Relaxed structures: Pm-3m HoTl(111) on I4/mcm W5Si3(101)

4 cells of HoTl(111) on 2 of W5Si3(101), with [1-21] along [010]; the film is strained by +5.0% and +2.2% in the plane and −2.0% along its normal. The learned potential PET-MAD placed the film on the substrate, for up to three pairs of terminations. DFT then relaxed up to 6 Å on each side of the interface, with the rest of the substrate held and the rest of the film rigid, and the same atoms of each slab alone.

The interface (24 Ho, 36 Si, 24 Tl and 60 W atoms), relaxed in r2SCAN+rVV10:
144
Lattice="-6.3779 7.169 0 -8.0583 -7.169 0 0 0 38.4" pbc="T T F"
W -12.196 -1.437 6.688
W -4.978 -1.437 6.688
W -8.341 -4.058 7.206
Si -11.297 0.839 7.162
Si -4.079 0.839 7.162
W -7.501 3.111 7.206
Si -10.695 -3.228 7.459
Si -9.855 3.942 7.459
W -7.406 -6.56 7.601
W -6.566 0.61 7.601
W -9.525 -0.954 7.717
W -2.307 -0.954 7.717
Si -7.187 -1.914 7.881
Si -6.347 5.255 7.881
W -5.855 -4.089 7.988
W -5.015 3.08 7.988
W -9.319 1.664 8.505
W -2.1 1.664 8.505
W -12.075 -1.409 9.152
W -4.857 -1.409 9.152
Si -7.906 -4.857 9.589
Si -7.065 2.312 9.589
W -9.2 -2.684 9.727
W -8.36 4.485 9.727
W -7.449 -0.222 9.829
W -6.609 6.947 9.829
Si -10.651 3.366 9.896
Si -3.433 3.366 9.896
W -12.04 1.173 10.04
W -4.822 1.173 10.04
Si -10.044 -0.34 10.253
Si -2.826 -0.34 10.253
W -6.613 -3.002 10.672
W -5.773 4.167 10.672
W -9.17 1.805 11.316
W -1.952 1.805 11.316
Si -12.975 -0.846 11.726
Si -5.757 -0.846 11.726
W -10.972 -2.369 11.95
W -3.754 -2.369 11.95
Si -5.118 -4.553 12.066
W -8.307 -0.968 12.066
W -1.088 -0.968 12.066
Si -4.277 2.616 12.066
W -7.445 -5.653 12.182
W -6.605 1.516 12.182
Si -8.727 -3.497 12.426
Si -7.886 3.673 12.426
W -10.972 0.211 12.83
W -3.754 0.211 12.83
W -6.481 -2.895 13.492
W -5.641 4.274 13.492
Si -8.733 0.812 13.887
Si -1.528 0.803 13.925
W -9.985 2.99 14.14
W -2.783 2.983 14.149
Si -12.339 1.857 14.232
W -9.159 -1.739 14.284
W -1.958 -1.718 14.306
Si -5.099 1.869 14.266
W -13.721 -0.324 14.396
W -6.481 -0.316 14.353
Si -11.722 -1.826 14.657
Si -4.507 -1.812 14.659
W -8.283 -4.484 14.975
W -7.436 2.705 14.974
W -10.816 0.344 15.668
W -3.587 0.355 15.723
Si -6.595 4.862 16.108
W -5.407 -3.853 16.215
Si -7.45 -2.365 16.15
W -4.582 3.339 16.321
Si -6.813 -6.061 16.439
W -10.034 -2.562 16.501
W -8.251 0.044 16.474
Si -5.954 1.111 16.451
W -2.838 -2.434 16.57
W -1.075 0.075 16.605
Si -9.596 2.182 16.939
W -12.617 -1.257 17.23
W -5.453 -1.208 17.207
Si -2.522 2.103 17.199
W -7.309 2.805 17.67
W -8.216 -4.464 17.779
Si -10.263 -0.528 18.095
W -11.681 1.549 18.377
W -4.655 1.494 18.528
Si -6.195 -3.251 18.565
Si -3.326 -0.754 18.557
W -7.377 5.428 18.638
W -8.21 -1.812 18.669
W -10.82 -3.139 18.848
Si -13.954 0.426 18.806
Si -7.102 0.502 18.79
W -10.093 3.837 18.861
Si -5.224 4.045 18.93
Ho -1.972 1.222 19.994
Ho -5.697 -1.363 20.351
Ho -11.748 -0.682 20.374
Ho -7.248 2.86 20.499
Ho -6.9 -4.704 20.899
Tl -10.181 1.999 21.032
Tl -9.247 -2.719 21.239
Tl -6.515 6.09 21.397
Tl -4.751 1.05 21.504
Ho -2.97 -2.029 21.778
Ho -4.03 3.787 22.029
Ho -8.034 -0.081 22.216
Tl -5.786 -2.583 23.308
Tl -1.815 1.071 23.257
Tl -10.937 -0.717 23.414
Tl -7.078 3.109 23.482
Ho -10.14 2.291 24.21
Ho -8.78 -3.238 24.288
Ho -5.962 6.037 24.33
Ho -4.879 0.499 24.361
Tl -6.731 -5.463 25.388
Tl -2.702 -1.878 25.388
Tl -7.906 -0.086 25.388
Tl -3.877 3.499 25.388
Ho -5.78 -2.475 26.443
Ho -10.983 -0.683 26.443
Ho -1.751 1.109 26.443
Ho -6.954 2.901 26.443
Tl -8.866 -3.06 27.506
Tl -4.837 0.525 27.506
Tl -10.04 2.317 27.506
Tl -6.011 5.901 27.506
Ho -6.745 -5.457 28.553
Ho -2.716 -1.873 28.553
Ho -7.92 -0.081 28.553
Ho -3.89 3.504 28.553
Tl -5.788 -2.472 29.86
Tl -10.992 -0.68 29.86
Tl -1.759 1.112 29.86
Tl -6.963 2.904 29.86
Ho -8.882 -3.054 30.672
Ho -4.853 0.531 30.672
Ho -10.057 2.323 30.672
Ho -6.027 5.908 30.672
Tl -6.777 -5.407 31.657
Tl -2.748 -1.823 31.657
Tl -7.951 -0.03 31.657
Tl -3.922 3.554 31.657

The strained slab of Pm-3m HoTl(111) alone (24 Ho and 24 Tl atoms), relaxed in r2SCAN+rVV10:
48
Lattice="-6.3779 7.169 0 -8.0583 -7.169 0 0 0 25.6" pbc="T T F"
Ho -5.774 -2.53 7.199
Ho -10.978 -0.738 7.199
Ho -1.745 1.054 7.199
Ho -6.948 2.847 7.199
Tl -8.855 -3.123 7.607
Tl -4.825 0.462 7.607
Tl -10.029 2.254 7.607
Tl -6 5.838 7.607
Ho -6.73 -5.513 8.935
Ho -2.701 -1.929 8.935
Ho -7.905 -0.136 8.935
Ho -3.875 3.449 8.935
Tl -5.792 -2.505 10.171
Tl -10.995 -0.713 10.171
Tl -1.763 1.079 10.171
Tl -6.966 2.872 10.171
Ho -8.89 -3.079 11.083
Ho -4.861 0.506 11.082
Ho -10.065 2.298 11.083
Ho -6.035 5.883 11.082
Tl -6.787 -5.432 12.192
Tl -2.758 -1.847 12.192
Tl -7.962 -0.055 12.192
Tl -3.933 3.53 12.192
Ho -5.836 -2.445 13.247
Ho -11.039 -0.652 13.247
Ho -1.807 1.14 13.247
Ho -7.01 2.932 13.247
Tl -8.922 -3.029 14.309
Tl -4.893 0.555 14.309
Tl -10.096 2.348 14.309
Tl -6.067 5.932 14.309
Ho -6.801 -5.426 15.357
Ho -2.772 -1.842 15.357
Ho -7.975 -0.05 15.357
Ho -3.946 3.535 15.357
Tl -5.844 -2.442 16.664
Tl -11.048 -0.649 16.664
Tl -1.815 1.143 16.664
Tl -7.018 2.935 16.664
Ho -8.938 -3.023 17.475
Ho -4.909 0.562 17.475
Ho -10.113 2.354 17.475
Ho -6.083 5.939 17.475
Tl -6.833 -5.376 18.461
Tl -2.804 -1.792 18.461
Tl -8.007 0.001 18.461
Tl -3.978 3.585 18.461

The interface (24 Ho, 36 Si, 24 Tl and 60 W atoms), relaxed in r2SCAN+rVV10:
144
Lattice="-6.3779 7.169 0 -8.0583 -7.169 0 0 0 38.4" pbc="T T F"
W -8.419 -3.939 6.808
W -7.579 3.23 6.808
Si -10.803 -3.058 6.979
Si -3.584 -3.058 6.979
Si -11.409 0.553 7.002
Si -4.191 0.553 7.002
W -7.561 -6.396 7.147
W -6.721 0.773 7.147
Si -6.967 -1.905 7.327
W -9.327 -0.98 7.306
W -2.109 -0.98 7.306
Si -6.127 5.264 7.327
W -5.828 -4.195 7.578
W -4.988 2.974 7.578
W -9.378 1.725 7.998
W -2.16 1.725 7.998
W -12.032 -1.409 8.58
W -4.814 -1.409 8.58
Si -7.929 -4.873 9.179
Si -7.089 2.296 9.179
W -9.177 -2.708 9.266
W -7.461 -0.238 9.331
W -8.337 4.461 9.266
W -6.621 6.931 9.331
Si -4.261 -3.777 9.439
Si -3.42 3.392 9.439
W -12.031 1.169 9.575
W -4.813 1.169 9.575
Si -10.048 -0.352 9.78
Si -2.829 -0.352 9.78
W -6.604 -2.997 10.191
W -5.763 4.172 10.191
W -9.168 1.801 10.818
W -1.95 1.801 10.818
Si -12.948 -0.838 11.191
Si -5.73 -0.838 11.191
W -10.963 -2.355 11.471
W -3.745 -2.355 11.471
Si -5.113 -4.542 11.606
W -8.291 -0.969 11.573
Si -4.273 2.627 11.606
W -7.451 6.2 11.573
W -7.445 -5.653 11.702
W -6.605 1.516 11.702
Si -8.727 -3.497 11.946
Si -7.886 3.673 11.946
W -10.972 0.211 12.35
W -3.754 0.211 12.35
W -6.481 -2.895 13.012
W -5.641 4.274 13.012
Si -8.727 0.812 13.416
Si -1.508 0.812 13.416
W -9.969 2.992 13.659
W -2.788 2.988 13.656
W -9.157 -1.716 13.787
W -1.94 -1.721 13.834
Si -12.322 1.866 13.754
Si -5.112 1.876 13.803
W -13.69 -0.319 13.868
W -6.466 -0.303 13.885
Si -11.715 -1.832 14.18
Si -4.49 -1.83 14.175
W -8.288 -4.487 14.466
W -7.445 2.699 14.54
W -3.62 0.328 15.214
W -10.812 0.354 15.194
Si -7.403 -2.314 15.582
Si -6.612 4.837 15.685
W -5.393 -3.839 15.763
Si -13.163 1.114 15.924
W -4.597 3.338 15.88
W -9.995 -2.523 16.007
W -8.255 0.093 16.04
W -1.047 0.056 16.034
Si -5.937 1.146 16.032
W -2.808 -2.412 16.133
Si -9.587 2.219 16.408
Si -2.425 2.169 16.365
W -12.631 -1.252 16.708
W -5.404 -1.212 16.742
W -8.16 -4.394 17.173
W -7.317 2.823 17.334
Si -10.358 -0.665 17.636
W -11.673 1.494 17.949
Si -6.096 -3.278 18.129
W -8.124 -1.716 18.094
W -4.478 1.498 18.137
Si -7.578 -6.69 18.22
W -7.333 5.546 18.233
Si -3.385 -0.816 18.268
W -10.665 -3.288 18.364
Si -6.792 0.521 18.376
W -9.945 3.881 18.466
Si -5.163 4.034 18.46
W -1.907 1.197 18.685
W -9.151 1.139 18.831
Ho -12.056 -0.817 19.918
Ho -7.873 -4.431 20.082
Ho -5.901 -1.539 20.119
Ho -7.185 3.23 20.246
Tl -9.286 -1.866 20.69
Tl -6.697 6.869 20.998
Tl -10.284 2.784 21.058
Ho -3.272 3.03 21.058
Ho -3.003 -1.269 21.237
Tl -5.317 1.014 21.305
Ho -8.382 0.509 22.105
Ho -6.278 -5.542 22.463
Tl -1.545 1.484 23.15
Tl -5.787 -2.14 23.163
Tl -11.075 -0.863 23.19
Tl -6.796 3.107 23.278
Ho -8.731 -2.826 23.95
Ho -6.096 6.004 24.004
Ho -4.544 0.743 24.194
Ho -9.895 2.858 24.217
Tl -6.625 -5.145 25.266
Tl -2.596 -1.561 25.266
Tl -7.8 0.232 25.266
Tl -3.77 3.816 25.266
Ho -5.673 -2.158 26.322
Ho -10.877 -0.366 26.322
Ho -1.644 1.426 26.322
Ho -6.848 3.219 26.322
Tl -8.759 -2.743 27.384
Tl -4.73 0.842 27.384
Tl -9.934 2.634 27.384
Tl -5.905 6.219 27.384
Ho -6.639 -5.14 28.431
Ho -2.61 -1.555 28.431
Ho -7.813 0.237 28.431
Ho -3.784 3.821 28.431
Tl -5.682 -2.155 29.739
Tl -10.885 -0.363 29.739
Tl -1.653 1.43 29.739
Tl -6.856 3.222 29.739
Ho -8.776 -2.736 30.55
Ho -4.747 0.848 30.55
Ho -9.95 2.641 30.55
Ho -5.921 6.225 30.55
Tl -6.671 -5.09 31.535
Tl -2.642 -1.505 31.535
Tl -7.845 0.287 31.535
Tl -3.816 3.872 31.535

The interface (24 Ho, 36 Si, 24 Tl and 60 W atoms), relaxed in r2SCAN+rVV10:
144
Lattice="-6.3779 7.169 0 -8.0583 -7.169 0 0 0 38.4" pbc="T T F"
W -8.419 -3.939 6.749
W -7.579 3.23 6.749
Si -10.803 -3.058 6.921
Si -3.584 -3.058 6.921
Si -11.409 0.553 6.944
Si -4.191 0.553 6.944
W -7.561 -6.396 7.089
W -6.721 0.773 7.089
W -9.327 -0.98 7.247
W -2.109 -0.98 7.247
Si -6.967 -1.905 7.269
Si -6.127 5.264 7.269
W -5.828 -4.195 7.52
W -4.988 2.974 7.52
W -9.378 1.725 7.94
W -2.16 1.725 7.94
W -12.032 -1.409 8.522
W -4.814 -1.409 8.522
Si -7.929 -4.873 9.121
Si -7.089 2.296 9.121
W -9.177 -2.708 9.207
W -8.337 4.461 9.207
W -7.461 -0.238 9.273
W -6.621 6.931 9.273
Si -4.261 -3.777 9.381
Si -3.42 3.392 9.381
W -12.031 1.169 9.517
W -4.813 1.169 9.517
Si -10.048 -0.352 9.721
Si -2.829 -0.352 9.721
W -6.604 -2.997 10.133
W -5.763 4.172 10.133
W -9.168 1.801 10.76
W -1.95 1.801 10.76
Si -12.948 -0.838 11.132
Si -5.73 -0.838 11.132
W -10.963 -2.355 11.413
W -3.745 -2.355 11.413
Si -5.113 -4.542 11.548
W -8.291 -0.969 11.515
Si -4.273 2.627 11.548
W -7.451 6.2 11.515
W -7.445 -5.653 11.643
W -6.605 1.516 11.643
Si -8.727 -3.497 11.888
Si -7.886 3.673 11.888
W -10.972 0.211 12.292
W -3.754 0.211 12.292
W -6.481 -2.895 12.954
W -5.641 4.274 12.954
Si -8.727 0.812 13.358
Si -1.508 0.812 13.358
W -9.989 2.994 13.621
W -2.788 2.99 13.602
W -9.158 -1.718 13.738
Si -12.324 1.864 13.709
Si -5.118 1.871 13.736
W -13.68 -0.323 13.801
W -6.467 -0.323 13.825
W -8.311 5.446 13.762
Si -11.72 -1.841 14.127
Si -4.488 -1.841 14.129
W -8.277 -4.477 14.43
W -7.442 2.705 14.502
W -10.82 0.334 15.143
W -3.614 0.318 15.134
Si -7.417 -2.322 15.548
Si -6.597 4.839 15.618
W -5.401 -3.85 15.745
W -4.61 3.346 15.801
W -1.023 0.058 15.949
Si -13.174 1.113 15.877
Si -5.957 1.138 15.938
W -10 -2.459 15.973
W -8.277 0.099 15.963
W -2.776 -2.398 16.065
Si -2.368 2.215 16.161
Si -9.541 2.225 16.268
W -12.603 -1.255 16.688
W -5.38 -1.262 16.672
W -8.155 -4.397 17.214
W -7.294 2.82 17.427
Si -10.32 -0.7 17.74
W -11.658 1.436 17.843
W -8.075 -1.777 18.032
W -4.469 1.461 17.951
Si -6.793 0.366 18.148
W -7.302 5.525 18.116
Si -7.55 -6.676 18.224
Si -3.345 -0.872 18.222
W -10.75 -3.367 18.256
Si -6.128 -3.327 18.262
W -9.991 3.794 18.288
W -1.913 1.199 18.453
Si -5.219 3.962 18.471
W -9.083 1.293 18.782
Ho -12.138 -0.949 20.022
Ho -5.63 -1.327 20.137
Tl -6.277 1.778 20.434
Tl -9.098 -2.355 20.553
Tl -11.292 2.398 20.613
Tl -0.882 -0.1 20.719
Ho -8.319 4.107 20.762
Ho -3.19 2.335 20.909
Tl -9.069 0.625 22.051
Tl -7.717 -4.585 22.356
Tl -3.642 -0.8 22.491
Tl -5.088 4.394 22.477
Ho -5.963 1.341 23.428
Ho -4.71 -3.888 23.479
Ho -9.902 -2.179 23.458
Ho -0.579 -0.349 23.589
Tl -6.854 -1.601 24.421
Tl -11.94 0.235 24.402
Tl -2.799 2.023 24.425
Tl -8.002 3.729 24.387
Ho -7.762 -4.576 25.541
Ho -3.732 -0.991 25.541
Ho -8.936 0.801 25.541
Ho -4.907 4.385 25.541
Tl -4.684 -3.979 26.596
Tl -9.888 -2.186 26.596
Tl -0.655 -0.394 26.596
Tl -5.859 1.398 26.596
Ho -6.801 -1.61 27.754
Ho -12.004 0.182 27.754
Ho -2.772 1.974 27.754
Ho -7.975 3.766 27.754
Tl -7.735 -4.611 28.639
Tl -3.705 -1.026 28.639
Tl -8.909 0.766 28.639
Tl -4.88 4.351 28.639
Ho -4.658 -4.017 29.887
Ho -9.862 -2.225 29.887
Ho -0.629 -0.433 29.887
Ho -5.833 1.36 29.887
Tl -6.793 -1.611 31.228
Tl -11.996 0.181 31.228
Tl -2.764 1.974 31.228
Tl -7.967 3.766 31.228
Ho -7.733 -4.612 31.652
Ho -3.704 -1.027 31.652
Ho -8.907 0.765 31.652
Ho -4.878 4.349 31.652

The strained slab of Pm-3m HoTl(111) alone (24 Ho and 24 Tl atoms), relaxed in r2SCAN+rVV10:
48
Lattice="-6.3779 7.169 0 -8.0583 -7.169 0 0 0 25.6" pbc="T T F"
Tl -4.68 -3.98 7.158
Tl -9.883 -2.188 7.158
Tl -0.651 -0.396 7.158
Tl -5.854 1.397 7.158
Ho -6.791 -1.608 8.297
Ho -11.994 0.184 8.297
Ho -2.762 1.976 8.297
Ho -7.965 3.769 8.297
Tl -7.733 -4.606 9.041
Tl -3.704 -1.021 9.041
Tl -8.908 0.771 9.041
Tl -4.878 4.356 9.041
Ho -4.651 -4.013 10.254
Ho -9.854 -2.221 10.254
Ho -0.622 -0.429 10.254
Ho -5.825 1.363 10.254
Tl -6.793 -1.604 11.41
Tl -11.996 0.189 11.41
Tl -2.764 1.981 11.41
Tl -7.967 3.773 11.41
Ho -7.732 -4.605 12.349
Ho -3.703 -1.021 12.349
Ho -8.907 0.771 12.349
Ho -4.878 4.356 12.349
Tl -4.655 -4.008 13.404
Tl -9.858 -2.216 13.404
Tl -0.626 -0.424 13.404
Tl -5.829 1.369 13.404
Ho -6.772 -1.64 14.562
Ho -11.975 0.152 14.562
Ho -2.743 1.945 14.562
Ho -7.946 3.737 14.562
Tl -7.705 -4.64 15.447
Tl -3.676 -1.056 15.447
Tl -8.88 0.737 15.447
Tl -4.851 4.321 15.447
Ho -4.629 -4.046 16.695
Ho -9.833 -2.254 16.695
Ho -0.6 -0.462 16.695
Ho -5.804 1.33 16.695
Tl -6.764 -1.64 18.036
Tl -11.967 0.152 18.036
Tl -2.734 1.944 18.036
Tl -7.938 3.736 18.036
Ho -7.703 -4.641 18.459
Ho -3.674 -1.057 18.459
Ho -8.878 0.736 18.459
Ho -4.849 4.32 18.459
